Relaxed surfaces of CdSnP2 (I-42d)

Miller indices refer to the conventional cell with roughly a = 5.9 Å, c = 11.6 Å. A slab's termination, or an adsorbate's site, needn't be the most stable one. Unless it was free, the lattice is the bulk crystal's, which may come from another functional.

A (110) slab with CO added as an adsorbate (1 C, 6 Cd, 1 O, 12 P and 6 Sn atoms), relaxed in r2SCAN with the first 12 atoms held:
26
Lattice="7.1572 0 0 -2.2377 6.7984 0 0 0 24.9342" pbc="T T F"
P -1.127 5.953 5.582
P 3.616 2.651 5.908
Cd 3.289 0.124 6.416
Sn 5.837 3.697 6.419
Cd -2.128 6.678 7.886
P 0.132 2.467 8.029
Sn 2.504 3.353 8.054
P 2.587 5.877 8.163
P 3.671 2.474 10.138
P -0.969 5.931 10.123
Cd -1.063 3.343 10.186
Sn 1.424 6.745 10.237
Sn -2.148 6.755 12.198
P 0.087 2.476 12.319
Cd 2.531 3.301 12.297
P 2.638 5.888 12.268
Cd 3.607 0.112 14.238
P -0.969 5.835 14.264
P 3.664 2.619 14.49
Sn -1.055 3.282 14.458
Cd -0.009 0.336 16
P 2.704 5.668 16.293
P 0.042 2.722 16.651
Sn 2.646 2.976 16.881
C 2.061 6.289 17.702
O 1.607 6.675 18.692

A (110) slab with CO added as an adsorbate (1 C, 6 Cd, 1 O, 12 P and 6 Sn atoms), relaxed in r2SCAN with the first 12 atoms held:
26
Lattice="7.1572 0 0 -2.2377 6.7984 0 0 0 24.9342" pbc="T T F"
P -1.127 5.953 5.582
P 3.616 2.651 5.908
Cd 3.289 0.124 6.416
Sn 5.837 3.697 6.419
Cd -2.128 6.678 7.886
P 0.132 2.467 8.029
Sn 2.504 3.353 8.054
P 2.587 5.877 8.163
P 3.671 2.474 10.138
P -0.969 5.931 10.123
Cd -1.063 3.343 10.186
Sn 1.424 6.745 10.237
Cd 2.516 3.345 12.248
Sn -2.154 6.741 12.201
P 0.095 2.47 12.297
P 2.611 5.931 12.311
P -0.988 5.875 14.263
P 3.713 2.472 14.412
Sn -1.07 3.353 14.376
Cd 1.459 6.682 14.545
Sn 2.267 3.717 16.015
Cd 6.983 0.093 16.127
P 0.048 2.668 16.526
P 2.471 5.971 16.845
C -1.028 6.062 18.171
O -0.796 5.762 19.231

A (110) slab (6 Cd, 12 P and 6 Sn atoms), relaxed in r2SCAN with the first 12 atoms held:
24
Lattice="7.1572 0 0 -2.2377 6.7984 0 0 0 24.9342" pbc="T T F"
P -1.127 5.953 5.582
P 3.616 2.651 5.908
Cd 3.289 0.124 6.416
Sn 5.837 3.697 6.419
Cd -2.128 6.678 7.886
P 0.132 2.467 8.029
Sn 2.504 3.353 8.054
P 2.587 5.877 8.163
P 3.671 2.474 10.138
P -0.969 5.931 10.123
Cd -1.063 3.343 10.186
Sn 1.424 6.745 10.237
Cd 2.475 3.314 12.246
P 2.659 5.926 12.242
Sn -2.095 6.707 12.233
P 0.047 2.426 12.338
P -1.009 5.723 14.321
Sn 6.037 3.157 14.498
Cd 1.446 5.971 14.473
P 3.484 2.98 14.616
P 2.933 4.617 16.013
Cd 4.501 6.633 16.068
P -0.246 2.255 16.663
Sn 2.349 2.254 16.971
